Relaxed structures from a DFT study of these cases:
- a single Cu adatom on bare cubic TaN(100), distorted
- a 2-atom Cu cluster on bare cubic TaN(100), distorted
- a 3-atom Cu cluster on bare cubic TaN(100), distorted
- a 4-atom Cu cluster on bare cubic TaN(100), distorted
- a 5-atom Cu cluster on bare cubic TaN(100), distorted
- a 6-atom Cu cluster on bare cubic TaN(100), distorted

They can include metastable forms and reference structures, such as a clean host or a free molecule. Learned potentials proposed many of the starting structures, and made any amorphous part.

A slab (Cu6N48Ta48, net moment 0.4 μB), relaxed in r2SCAN+rVV10 with the first 32 atoms held:
102
Lattice="12.4087 0 0 0 12.4087 0 0 0 23.4" pbc="T T F"
N 0 0 2
N 3.102 0 2
N 6.204 0 2
N 9.307 0 2
Ta 1.551 1.551 2
Ta 4.653 1.551 2
Ta 7.755 1.551 2
Ta 10.858 1.551 2
N 0 3.102 2
N 3.102 3.102 2
N 6.204 3.102 2
N 9.307 3.102 2
Ta 1.551 4.653 2
Ta 4.653 4.653 2
Ta 7.755 4.653 2
Ta 10.858 4.653 2
N 0 6.204 2
N 3.102 6.204 2
N 6.204 6.204 2
N 9.307 6.204 2
Ta 1.551 7.755 2
Ta 4.653 7.755 2
Ta 7.755 7.755 2
Ta 10.858 7.755 2
N 0 9.306 2
N 3.102 9.306 2
N 6.204 9.306 2
N 9.307 9.306 2
Ta 1.551 10.858 2
Ta 4.653 10.858 2
Ta 7.755 10.858 2
Ta 10.858 10.858 2
Ta 0.142 0.011 4.122
N 4.674 1.367 4.138
N 7.713 1.735 4.103
Ta 6.007 3.114 4.125
Ta 12.276 3.11 4.12
N 7.717 4.485 4.128
N 10.854 4.824 4.149
N 4.666 4.858 4.111
Ta 0.147 6.208 4.127
Ta 6.394 6.227 4.143
N 4.678 7.586 4.133
N 10.856 7.591 4.136
N 1.535 7.923 4.116
N 7.74 7.961 4.096
Ta 3.25 9.311 4.119
Ta 5.998 9.32 4.134
Ta 12.24 9.31 4.107
N 1.539 10.708 4.109
N 7.741 10.669 4.128
N 4.669 11.044 4.142
Ta 6.391 12.399 4.148
N 10.853 1.399 4.158
N 1.557 1.725 4.155
Ta 9.4 3.109 4.247
N 1.556 4.499 4.173
Ta 9.163 6.223 4.215
N 10.861 11.038 4.152
Ta 9.165 12.402 4.216
Ta 3.234 3.109 4.258
Ta 2.981 6.234 4.296
Ta 9.43 9.316 4.267
Ta 2.985 12.398 4.296
Ta 4.609 1.589 6.223
Ta 7.838 1.603 6.216
Ta 4.606 4.61 6.208
Ta 7.836 4.583 6.232
Ta 7.827 7.749 6.194
N 0.046 9.314 6.212
Ta 7.824 10.849 6.212
N 12.348 0.09 6.304
Ta 1.64 1.459 6.286
Ta 10.722 1.669 6.26
Ta 10.712 4.531 6.254
Ta 1.635 4.747 6.29
N 12.345 6.123 6.307
Ta 4.564 7.692 6.328
Ta 10.722 7.872 6.318
N 3.064 9.314 6.267
N 6.195 9.308 6.302
Ta 10.713 10.745 6.329
Ta 4.572 10.925 6.331
N 6.234 -0.001 6.413
N 12.393 3.106 6.375
N 6.234 6.206 6.395
Ta 1.706 7.638 6.369
Ta 1.7 10.987 6.368
N 6.187 3.103 6.462
N 9.319 0.014 6.559
N 3.071 3.104 6.614
N 9.317 6.186 6.552
N 3.218 0.097 6.681
N 3.216 6.108 6.679
N 9.179 9.302 6.72
N 9.24 3.096 6.876
Cu 12.383 6.837 8.183
Cu 12.248 9.319 8.245
Cu 12.386 11.802 8.182
Cu 3.686 9.31 8.302
Cu 1.799 8.089 9.017
Cu 1.805 10.549 9.012

A slab (Cu6N48Ta48), relaxed in RPBE with the first 32 atoms held:
102
Lattice="12.4087 0 0 0 12.4087 0 0 0 23.4" pbc="T T F"
N 0 0 2
N 3.102 0 2
N 6.204 0 2
N 9.307 0 2
Ta 1.551 1.551 2
Ta 4.653 1.551 2
Ta 7.755 1.551 2
Ta 10.858 1.551 2
N 0 3.102 2
N 3.102 3.102 2
N 6.204 3.102 2
N 9.307 3.102 2
Ta 1.551 4.653 2
Ta 4.653 4.653 2
Ta 7.755 4.653 2
Ta 10.858 4.653 2
N 0 6.204 2
N 3.102 6.204 2
N 6.204 6.204 2
N 9.307 6.204 2
Ta 1.551 7.755 2
Ta 4.653 7.755 2
Ta 7.755 7.755 2
Ta 10.858 7.755 2
N 0 9.306 2
N 3.102 9.306 2
N 6.204 9.306 2
N 9.307 9.306 2
Ta 1.551 10.858 2
Ta 4.653 10.858 2
Ta 7.755 10.858 2
Ta 10.858 10.858 2
N 1.538 7.903 4.136
Ta 12.256 9.306 4.147
N 1.538 10.71 4.136
Ta 0.123 0.002 4.175
N 4.654 1.372 4.17
N 10.853 1.405 4.193
N 1.558 1.698 4.197
N 7.724 1.71 4.163
Ta 6.038 3.102 4.174
Ta 12.292 3.102 4.175
N 1.558 4.506 4.197
N 7.724 4.494 4.163
N 4.654 4.832 4.17
N 10.853 4.8 4.193
Ta 0.123 6.202 4.175
Ta 6.357 6.215 4.193
N 4.662 7.59 4.162
N 10.856 7.598 4.183
N 7.75 7.933 4.151
Ta 3.228 9.306 4.191
Ta 6.029 9.306 4.185
N 7.75 10.68 4.151
N 4.662 11.023 4.162
N 10.856 11.015 4.183
Ta 6.357 12.397 4.193
Ta 3.216 3.102 4.297
Ta 9.385 3.102 4.28
Ta 2.99 6.226 4.343
Ta 9.184 6.214 4.268
Ta 9.425 9.306 4.324
Ta 2.99 12.386 4.343
Ta 9.184 12.399 4.268
Ta 4.623 1.577 6.305
Ta 7.828 1.61 6.318
Ta 10.732 1.657 6.34
Ta 10.732 4.547 6.34
Ta 4.623 4.628 6.305
Ta 7.828 4.594 6.318
Ta 7.811 7.746 6.29
N 0.046 9.306 6.297
Ta 7.811 10.866 6.29
N 12.348 0.075 6.422
Ta 1.626 1.496 6.358
Ta 1.626 4.707 6.357
N 12.348 6.128 6.422
Ta 1.656 7.642 6.43
Ta 4.558 7.733 6.421
Ta 10.749 7.856 6.426
N 3.035 9.306 6.388
N 6.193 9.306 6.41
Ta 10.749 10.757 6.426
Ta 4.558 10.88 6.421
Ta 1.656 10.97 6.43
N 6.23 0.002 6.512
N 12.404 3.102 6.491
N 6.23 6.202 6.512
N 6.188 3.102 6.581
N 9.308 0.016 6.677
N 3.093 3.102 6.738
N 9.308 6.188 6.677
N 3.187 0.08 6.756
N 3.187 6.124 6.755
N 9.193 9.306 6.802
N 9.252 3.102 6.995
Cu 0.031 6.837 8.419
Cu 0.031 11.776 8.419
Cu 12.319 9.306 8.471
Cu 4.185 9.306 8.756
Cu 2.067 8.061 9.095
Cu 2.067 10.552 9.095

A slab (Cu6N48Ta48, net moment 0.2 μB), relaxed in r2SCAN+rVV10 with the first 32 atoms held:
102
Lattice="12.4087 0 0 0 12.4087 0 0 0 23.4" pbc="T T F"
N 0 0 2
N 3.102 0 2
N 6.204 0 2
N 9.307 0 2
Ta 1.551 1.551 2
Ta 4.653 1.551 2
Ta 7.755 1.551 2
Ta 10.858 1.551 2
N 0 3.102 2
N 3.102 3.102 2
N 6.204 3.102 2
N 9.307 3.102 2
Ta 1.551 4.653 2
Ta 4.653 4.653 2
Ta 7.755 4.653 2
Ta 10.858 4.653 2
N 0 6.204 2
N 3.102 6.204 2
N 6.204 6.204 2
N 9.307 6.204 2
Ta 1.551 7.755 2
Ta 4.653 7.755 2
Ta 7.755 7.755 2
Ta 10.858 7.755 2
N 0 9.306 2
N 3.102 9.306 2
N 6.204 9.306 2
N 9.307 9.306 2
Ta 1.551 10.858 2
Ta 4.653 10.858 2
Ta 7.755 10.858 2
Ta 10.858 10.858 2
Ta 9.102 0.007 4.149
N 4.646 1.368 4.081
N 10.833 1.363 4.137
N 7.766 1.743 4.104
Ta 3.255 3.099 4.122
Ta 9.478 3.097 4.149
N 1.556 4.487 4.15
N 7.749 4.451 4.116
N 4.644 4.82 4.128
N 10.844 4.834 4.106
Ta 2.96 6.206 4.123
Ta 9.124 6.186 4.13
N 4.662 7.59 4.149
N 10.825 7.572 4.133
N 1.551 7.938 4.129
N 7.783 7.933 4.12
Ta 3.26 9.31 4.13
Ta 9.498 9.314 4.143
N 7.782 10.668 4.132
N 4.65 11.018 4.124
N 10.84 11.056 4.101
Ta 2.934 12.405 4.099
Ta 6.355 12.402 4.15
N 1.555 1.717 4.158
Ta 12.275 3.086 4.232
Ta 0.112 6.211 4.244
Ta 12.273 9.32 4.213
N 1.556 10.687 4.156
Ta 0.129 0.006 4.279
Ta 6.058 3.092 4.275
Ta 6.327 6.182 4.25
Ta 6.088 9.321 4.29
Ta 10.932 1.572 6.219
Ta 10.942 4.688 6.211
Ta 1.434 4.781 6.247
Ta 7.786 4.768 6.207
Ta 1.449 7.689 6.219
Ta 10.937 7.742 6.228
Ta 4.74 7.793 6.242
Ta 7.681 7.758 6.214
Ta 10.912 10.849 6.2
N 3.16 12.375 6.21
Ta 1.418 1.477 6.339
Ta 7.7 1.548 6.317
Ta 4.762 1.615 6.254
N 3.016 3.164 6.288
N 3.07 9.27 6.346
Ta 7.692 10.816 6.255
Ta 1.425 10.978 6.301
N 9.342 3.107 6.413
Ta 4.744 4.516 6.36
N 3.094 6.212 6.373
N 9.337 9.302 6.428
Ta 4.733 10.668 6.367
N 6.164 12.342 6.359
N 9.291 12.393 6.363
N 9.317 6.249 6.465
N 0.022 3.131 6.588
N 6.389 3.199 6.559
N 6.182 6.181 6.608
N 0.029 9.322 6.6
N 12.277 0 6.687
N 6.281 9.242 6.719
N 12.354 6.233 6.781
Cu 2.904 0.222 8.162
Cu 3.366 2.719 8.207
Cu 6.357 0.294 8.319
Cu 5.856 2.718 8.42
Cu 4.611 11.171 8.979
Cu 4.534 1.145 9.548

A slab (Cu6N48Ta48, net moment 0.3 μB), relaxed in RPBE with the first 32 atoms held:
102
Lattice="12.4087 0 0 0 12.4087 0 0 0 23.4" pbc="T T F"
N 0 0 2
N 3.102 0 2
N 6.204 0 2
N 9.307 0 2
Ta 1.551 1.551 2
Ta 4.653 1.551 2
Ta 7.755 1.551 2
Ta 10.858 1.551 2
N 0 3.102 2
N 3.102 3.102 2
N 6.204 3.102 2
N 9.307 3.102 2
Ta 1.551 4.653 2
Ta 4.653 4.653 2
Ta 7.755 4.653 2
Ta 10.858 4.653 2
N 0 6.204 2
N 3.102 6.204 2
N 6.204 6.204 2
N 9.307 6.204 2
Ta 1.551 7.755 2
Ta 4.653 7.755 2
Ta 7.755 7.755 2
Ta 10.858 7.755 2
N 0 9.306 2
N 3.102 9.306 2
N 6.204 9.306 2
N 9.307 9.306 2
Ta 1.551 10.858 2
Ta 4.653 10.858 2
Ta 7.755 10.858 2
Ta 10.858 10.858 2
N 4.638 1.383 4.126
N 7.758 1.717 4.138
Ta 2.95 12.402 4.146
N 10.844 1.376 4.153
N 1.557 1.703 4.19
Ta 3.233 3.107 4.175
Ta 9.448 3.093 4.196
N 1.554 4.505 4.185
N 7.74 4.464 4.153
N 4.652 4.802 4.164
N 10.848 4.804 4.162
Ta 2.984 6.207 4.18
Ta 9.156 6.183 4.188
N 4.67 7.607 4.167
N 10.83 7.586 4.165
N 1.544 7.912 4.177
N 7.763 7.915 4.175
Ta 3.231 9.306 4.186
Ta 9.465 9.306 4.193
N 1.548 10.693 4.189
N 7.772 10.681 4.159
N 4.643 11.002 4.154
N 10.848 11.029 4.155
Ta 6.328 12.401 4.209
Ta 9.131 12.407 4.195
Ta 0.119 0.001 4.321
Ta 6.072 3.086 4.318
Ta 12.291 3.087 4.272
Ta 0.089 6.207 4.28
Ta 6.313 6.18 4.297
Ta 6.095 9.33 4.343
Ta 12.283 9.309 4.256
Ta 4.739 1.614 6.345
Ta 10.92 1.568 6.288
Ta 10.93 4.726 6.315
Ta 1.434 4.772 6.337
Ta 7.793 4.753 6.297
Ta 1.458 7.693 6.315
Ta 10.934 7.723 6.322
Ta 4.724 7.772 6.312
Ta 7.712 7.755 6.311
Ta 10.903 10.853 6.294
N 3.143 12.377 6.311
Ta 1.442 1.478 6.423
Ta 7.694 1.533 6.422
N 3.02 3.161 6.392
Ta 4.728 4.573 6.429
Ta 1.432 10.945 6.38
Ta 7.673 10.861 6.363
N 9.337 3.111 6.499
N 3.1 6.207 6.499
N 3.061 9.271 6.45
N 9.33 9.308 6.524
Ta 4.716 10.7 6.464
N 6.133 12.373 6.464
N 9.297 12.4 6.459
N 9.318 6.243 6.619
N 0.004 3.133 6.677
N 6.351 3.192 6.651
N 6.204 6.196 6.738
N 0.011 9.309 6.72
N 12.3 -0.001 6.786
N 6.268 9.24 6.781
N 12.379 6.233 6.965
Cu 2.883 0.171 8.374
Cu 3.345 2.695 8.403
Cu 6.581 0.296 8.62
Cu 5.878 2.731 8.593
Cu 4.723 11.103 9.153
Cu 4.586 1.1 9.805
